Relaxed surfaces of CaTe2Nd (P4/nmm)

Miller indices refer to the conventional cell with roughly a = 4.5 Å, c = 12.7 Å. A slab's termination, or an adsorbate's site, needn't be the most stable one. Unless it was free, the lattice is the bulk crystal's, which may come from another functional.

A (110) slab (8 Ca, 8 Nd and 16 Te atoms), relaxed in r2SCAN+rVV10:
32
Lattice="6.2989 0 0 0 12.7608 0 0 0 24.9683" pbc="T T F"
Te 0 4.726 7.49
Te 3.149 8.035 7.49
Te 3.149 1.633 7.644
Te 0 11.127 7.644
Ca 0 1.572 7.864
Ca 3.149 11.189 7.864
Nd 3.149 4.887 8.043
Nd 0 7.873 8.043
Nd 0 4.925 10.735
Nd 3.149 7.836 10.735
Ca 3.149 1.55 10.845
Ca 0 11.21 10.845
Te 0 1.623 10.936
Te 3.149 11.138 10.936
Te 3.149 4.673 11.067
Te 0 8.087 11.067
Te 0 4.673 13.902
Te 3.149 8.087 13.902
Te 3.149 1.623 14.032
Te 0 11.138 14.032
Ca 0 1.55 14.123
Ca 3.149 11.21 14.123
Nd 3.149 4.925 14.233
Nd 0 7.836 14.233
Nd 0 4.887 16.925
Nd 3.149 7.873 16.925
Ca 3.149 1.572 17.104
Ca 0 11.189 17.104
Te 0 1.633 17.324
Te 3.149 11.127 17.324
Te 3.149 4.726 17.478
Te 0 8.035 17.478

A (001) slab (2 Ca, 2 Nd and 4 Te atoms), relaxed in r2SCAN+rVV10 with the first 4 atoms held:
8
Lattice="4.454 0 0 0 4.454 0 0 0 25.273" pbc="T T F"
Nd 3.34 3.34 10.924
Te 1.113 1.113 11.231
Te 3.34 3.34 14.239
Ca 1.113 1.113 14.349
Te 3.34 3.34 7.644
Nd 1.113 1.113 8.179
Ca 3.34 3.34 17.339
Te 1.113 1.113 17.556

A (111) slab (8 Ca, 8 Nd and 16 Te atoms), relaxed in r2SCAN+rVV10:
32
Lattice="6.2989 0 0 3.1494 13.1437 0 0 0 27.019" pbc="T T F"
Te 3.149 1.418 7.609
Ca 6.299 1.509 7.896
Te 6.299 4.479 8.259
Nd 3.149 4.369 8.84
Te 3.149 7.54 9.097
Nd 6.299 7.292 9.628
Te 6.299 10.445 10.009
Ca 3.149 10.404 10.273
Ca 3.149 0.393 10.609
Te 6.299 0.422 10.751
Nd 6.299 3.727 11.446
Te 3.149 3.377 11.702
Nd 3.149 6.528 12.195
Te 6.299 6.688 12.591
Ca 6.299 9.76 13.138
Te 3.149 9.658 13.245
Te 6.299 12.856 13.774
Ca 3.149 12.754 13.881
Te 6.299 2.682 14.428
Nd 3.149 2.842 14.824
Te 3.149 5.993 15.317
Nd 6.299 5.644 15.573
Te 6.299 8.949 16.268
Ca 3.149 8.978 16.41
Ca 6.299 12.11 16.746
Te 3.149 12.069 17.01
Nd 6.299 2.078 17.391
Te 3.149 1.83 17.922
Nd 3.149 5.002 18.179
Te 6.299 4.892 18.76
Ca 6.299 7.861 19.123
Te 3.149 7.952 19.41

A (223) slab (14 Ca, 14 Nd and 28 Te atoms), relaxed in r2SCAN+rVV10 with the first 24 atoms held:
56
Lattice="6.2989 0 0 3.1494 27.2143 0 0 0 27.7506" pbc="T T F"
Te 3.149 2.716 11.796
Nd 6.299 3.004 11.903
Ca 6.299 12.852 12.19
Te 3.149 12.956 12.229
Te 3.149 22.946 12.569
Ca 6.299 23.049 12.607
Nd 3.149 5.683 12.894
Te 6.299 5.971 13.001
Te 6.299 15.776 13.273
Nd 3.149 16.065 13.38
Ca 3.149 25.913 13.667
Te 6.299 26.016 13.705
Te 3.149 8.792 14.045
Ca 6.299 8.895 14.084
Nd 6.299 18.743 14.371
Te 3.149 19.031 14.478
Te 6.299 1.622 14.75
Nd 3.149 1.911 14.856
Ca 3.149 11.759 15.144
Te 6.299 11.862 15.182
Te 6.299 21.852 15.522
Ca 3.149 21.955 15.56
Nd 6.299 4.589 15.848
Te 3.149 4.878 15.955
Te 3.149 1.087 7.71
Ca 6.299 1.17 8.051
Te 6.299 4.098 8.708
Nd 3.149 3.991 9.111
Te 6.299 14.192 9.226
Ca 3.149 14.301 9.498
Te 3.149 7.089 9.85
Nd 6.299 6.865 10.181
Te 3.149 17.183 10.192
Nd 6.299 17.082 10.62
Te 3.149 27.062 10.75
Ca 6.299 27.178 10.654
Te 6.299 9.928 11.006
Ca 3.149 9.898 11.211
Te 6.299 20.199 11.324
Nd 3.149 19.914 11.669
Nd 6.299 14.893 16.081
Te 3.149 14.608 16.426
Ca 6.299 24.91 16.54
Te 3.149 24.88 16.745
Te 6.299 7.745 17.001
Ca 3.149 7.629 17.097
Nd 3.149 17.725 17.131
Nd 6.299 0.728 17.57
Te 6.299 17.625 17.559
Te 3.149 0.504 17.901
Ca 6.299 20.507 18.252
Te 3.149 20.616 18.524
Nd 3.149 3.602 18.64
Te 6.299 3.495 19.042
Ca 6.299 6.423 19.7
Te 3.149 6.506 20.04

A (223) slab (22 Ca, 22 Nd and 44 Te atoms), relaxed in r2SCAN+rVV10 with the first 24 atoms held:
88
Lattice="6.2989 0 0 3.1494 27.2143 0 0 0 33.6577" pbc="T T F"
Te 6.299 1.622 14.75
Nd 3.149 1.911 14.856
Ca 3.149 11.759 15.144
Te 6.299 11.862 15.182
Te 6.299 21.852 15.522
Ca 3.149 21.955 15.56
Nd 6.299 4.589 15.848
Te 3.149 4.878 15.955
Te 3.149 14.683 16.226
Nd 6.299 14.971 16.333
Ca 6.299 24.819 16.621
Te 3.149 24.923 16.659
Te 6.299 7.698 16.999
Ca 3.149 7.801 17.037
Nd 3.149 17.65 17.325
Te 6.299 17.938 17.431
Te 3.149 0.529 17.703
Nd 6.299 0.817 17.81
Ca 6.299 10.665 18.097
Te 3.149 10.769 18.136
Te 3.149 20.759 18.476
Ca 6.299 20.862 18.514
Nd 3.149 3.496 18.801
Te 6.299 3.784 18.908
Te 3.149 1.148 7.724
Ca 6.299 1.202 8.026
Te 6.299 4.128 8.674
Nd 3.149 4.026 9.196
Te 6.299 14.223 9.161
Ca 3.149 14.292 9.446
Te 3.149 7.132 9.814
Te 3.149 17.185 10.134
Nd 6.299 6.821 10.25
Nd 6.299 17.065 10.647
Ca 3.149 0.037 10.653
Te 3.149 27.128 10.735
Te 6.299 9.92 11.005
Ca 3.149 9.87 11.23
Te 6.299 20.172 11.287
Nd 3.149 19.87 11.709
Nd 6.299 3.062 11.82
Te 3.149 2.778 11.918
Ca 6.299 12.874 12.042
Te 3.149 12.923 12.176
Te 3.149 22.96 12.495
Ca 6.299 22.932 12.689
Nd 3.149 5.777 12.83
Te 6.299 5.966 13.112
Te 6.299 15.748 13.347
Nd 3.149 16.119 13.264
Ca 3.149 25.89 13.61
Te 6.299 25.981 13.604
Te 3.149 8.802 14.086
Ca 6.299 8.939 14.056
Nd 6.299 18.791 14.275
Te 3.149 19 14.571
Te 6.299 13.621 19.086
Nd 3.149 13.829 19.382
Ca 3.149 23.682 19.602
Te 6.299 23.818 19.571
Ca 6.299 6.731 20.048
Te 3.149 6.639 20.054
Te 3.149 16.873 20.31
Nd 6.299 16.502 20.393
Te 3.149 26.655 20.546
Nd 6.299 26.844 20.828
Ca 3.149 9.689 20.969
Te 6.299 9.661 21.162
Te 6.299 19.698 21.482
Ca 3.149 19.747 21.616
Te 3.149 2.628 21.739
Nd 6.299 2.344 21.838
Nd 6.299 12.751 21.949
Te 3.149 12.449 22.371
Ca 6.299 22.751 22.427
Te 3.149 22.701 22.653
Te 6.299 5.493 22.923
Ca 3.149 5.37 23.004
Nd 3.149 15.556 23.01
Nd 3.149 25.799 23.408
Te 6.299 15.435 23.524
Te 6.299 25.489 23.844
Ca 6.299 18.329 24.212
Nd 3.149 1.38 24.462
Te 3.149 18.397 24.496
Te 6.299 1.279 24.984
Ca 6.299 4.204 25.632
Te 3.149 4.259 25.933

A (112) slab (8 Ca, 8 Nd and 16 Te atoms), relaxed in r2SCAN+rVV10 with the first 16 atoms held:
32
Lattice="6.2989 0 0 0 14.2307 0 0 0 28.3093" pbc="T T F"
Nd 3.149 4.911 11.984
Ca 0 12.115 12.028
Te 0 5.187 12.121
Te 3.149 12.214 12.077
Te 0 0.68 13.408
Nd 3.149 0.956 13.544
Te 3.149 7.884 13.452
Ca 0 7.982 13.501
Nd 0 3.517 14.809
Te 3.149 3.793 14.945
Ca 3.149 10.721 14.852
Te 0 10.82 14.901
Te 3.149 13.517 16.232
Te 0 6.49 16.276
Ca 3.149 6.588 16.325
Nd 0 13.792 16.368
Te 0 3.613 7.708
Nd 3.149 3.815 8.288
Te 3.149 6.74 9.146
Nd 0 6.315 9.374
Te 0 9.362 10.543
Te 3.149 1.926 10.591
Nd 0 2.477 10.743
Ca 3.149 9.381 10.793
Nd 3.149 2.202 17.47
Ca 0 9.186 17.721
Te 3.149 9.442 17.742
Te 0 2.239 17.942
Ca 0 5.166 19.053
Te 3.149 4.941 19.164
Ca 3.149 7.766 20.265
Te 0 7.905 20.587

A (113) slab (10 Ca, 10 Nd and 20 Te atoms), relaxed in r2SCAN+rVV10 with the first 24 atoms held:
40
Lattice="6.2989 0 0 3.1494 15.8779 0 0 0 31.4482" pbc="T T F"
Ca 3.149 8.672 12.174
Te 6.299 8.76 12.239
Te 6.299 4.255 12.822
Ca 3.149 4.343 12.888
Nd 6.299 15.594 13.381
Te 3.149 15.841 13.564
Te 3.149 11.177 14.029
Nd 6.299 11.424 14.212
Ca 6.299 6.798 14.705
Te 3.149 6.886 14.771
Te 3.149 2.381 15.353
Ca 6.299 2.469 15.419
Nd 3.149 13.72 15.912
Te 6.299 13.967 16.095
Te 6.299 9.303 16.56
Nd 3.149 9.55 16.743
Ca 3.149 4.923 17.236
Te 6.299 5.012 17.302
Te 6.299 0.506 17.885
Ca 3.149 0.595 17.95
Nd 6.299 11.846 18.443
Te 3.149 12.093 18.626
Te 3.149 7.429 19.091
Nd 6.299 7.676 19.274
Te 6.299 8.095 7.782
Ca 3.149 8.171 8.112
Ca 6.299 10.544 9.742
Te 3.149 10.771 9.687
Te 3.149 6.051 10.289
Ca 6.299 6.287 10.377
Te 6.299 13.244 11.344
Nd 3.149 13.199 11.828
Ca 6.299 3.073 19.66
Te 3.149 3.051 19.905
Nd 3.149 9.845 20.943
Te 6.299 10.423 21.161
Nd 3.149 5.856 21.615
Te 6.299 5.373 21.756
Nd 6.299 8.114 23.087
Te 3.149 8.224 23.731

A (112) slab (8 Ca, 8 Nd and 16 Te atoms), relaxed in r2SCAN+rVV10 with the first 16 atoms held:
32
Lattice="6.2989 0 0 0 14.2307 0 0 0 28.2888" pbc="T T F"
Te 3.149 2.074 11.964
Te 0 9.278 12.008
Nd 0 2.35 12.1
Ca 3.149 9.376 12.056
Nd 3.149 4.911 13.364
Ca 0 12.115 13.408
Te 0 5.187 13.501
Te 3.149 12.214 13.457
Te 0 0.68 14.788
Te 3.149 7.884 14.832
Nd 3.149 0.956 14.924
Ca 0 7.982 14.881
Nd 0 3.517 16.189
Ca 3.149 10.721 16.232
Te 3.149 3.793 16.325
Te 0 10.82 16.281
Te 3.149 0.888 7.74
Ca 0 0.927 8.081
Te 0 3.768 9.036
Nd 3.149 3.634 9.434
Te 3.149 6.649 10.486
Ca 3.149 13.686 10.549
Te 0 13.559 10.622
Nd 0 6.354 10.788
Nd 0 13.743 17.501
Ca 3.149 6.412 17.74
Te 0 6.538 17.666
Te 3.149 13.448 17.803
Nd 3.149 2.232 18.855
Te 0 2.099 19.253
Ca 0 4.939 20.208
Te 3.149 4.979 20.549

A (113) slab (10 Ca, 10 Nd and 20 Te atoms), relaxed in r2SCAN+rVV10 with the first 24 atoms held:
40
Lattice="6.2989 0 0 3.1494 15.8779 0 0 0 31.4207" pbc="T T F"
Te 3.149 0.922 12.146
Nd 6.299 1.169 12.329
Ca 3.149 12.42 12.822
Te 6.299 12.508 12.888
Te 6.299 8.003 13.471
Ca 3.149 8.091 13.536
Nd 3.149 3.464 14.029
Te 6.299 3.712 14.212
Te 3.149 14.926 14.678
Nd 6.299 15.173 14.861
Ca 6.299 10.546 15.353
Te 3.149 10.634 15.419
Te 3.149 6.129 16.002
Ca 6.299 6.217 16.067
Nd 6.299 1.59 16.56
Te 3.149 1.837 16.743
Te 6.299 13.051 17.209
Nd 3.149 13.299 17.392
Ca 3.149 8.672 17.885
Te 6.299 8.76 17.95
Te 6.299 4.255 18.533
Ca 3.149 4.343 18.598
Nd 6.299 15.594 19.091
Te 3.149 15.841 19.274
Te 3.149 0.455 7.822
Ca 6.299 0.44 8.147
Te 6.299 3.086 9.557
Nd 3.149 2.913 9.932
Ca 6.299 14.387 10.331
Te 3.149 14.269 10.351
Te 3.149 5.691 11.509
Nd 6.299 5.33 11.726
Nd 6.299 11.433 19.694
Te 3.149 11.072 19.912
Ca 6.299 2.376 21.089
Te 3.149 2.493 21.07
Nd 3.149 13.85 21.489
Te 6.299 13.677 21.864
Ca 3.149 0.445 23.273
Te 6.299 0.43 23.598

A (223) slab (14 Ca, 14 Nd and 28 Te atoms), relaxed in r2SCAN+rVV10:
56
Lattice="6.2989 0 0 3.1494 27.2143 0 0 0 25.5857" pbc="T T F"
Te 6.299 4.078 7.529
Te 6.299 14.144 8.054
Nd 3.149 4.289 8.191
Ca 3.149 14.233 8.402
Te 6.299 24.163 8.392
Ca 3.149 24.333 8.715
Te 3.149 7.252 8.77
Te 3.149 17.128 9.065
Nd 6.299 6.779 9.212
Nd 6.299 17.022 9.482
Te 3.149 27.209 9.566
Ca 6.299 26.971 9.675
Te 6.299 9.895 9.989
Ca 3.149 9.94 10.223
Te 6.299 20.073 10.27
Nd 6.299 3.095 10.563
Nd 3.149 19.826 10.586
Te 3.149 2.707 10.803
Ca 6.299 12.858 10.953
Te 3.149 12.932 11.18
Ca 6.299 22.99 11.343
Te 3.149 22.942 11.476
Nd 3.149 5.777 11.693
Te 6.299 5.879 12.126
Te 6.299 15.77 12.157
Nd 3.149 16.075 12.269
Ca 3.149 25.945 12.561
Te 6.299 25.991 12.563
Te 3.149 8.817 13.022
Ca 6.299 8.862 13.025
Nd 6.299 18.733 13.317
Te 3.149 19.037 13.428
Te 6.299 1.715 13.46
Nd 3.149 1.817 13.893
Te 6.299 11.866 14.109
Ca 3.149 11.818 14.242
Te 6.299 21.875 14.405
Ca 3.149 21.949 14.632
Te 3.149 4.886 14.782
Nd 6.299 4.499 15.023
Nd 6.299 14.981 15
Te 3.149 14.735 15.315
Ca 6.299 24.867 15.363
Te 3.149 24.912 15.597
Ca 3.149 7.836 15.911
Te 6.299 7.598 16.02
Nd 3.149 17.786 16.103
Nd 6.299 0.814 16.374
Te 6.299 17.68 16.521
Te 3.149 0.341 16.816
Ca 6.299 10.475 16.871
Te 3.149 10.645 17.193
Ca 6.299 20.575 17.184
Nd 3.149 3.304 17.394
Te 3.149 20.663 17.532
Te 6.299 3.515 18.057
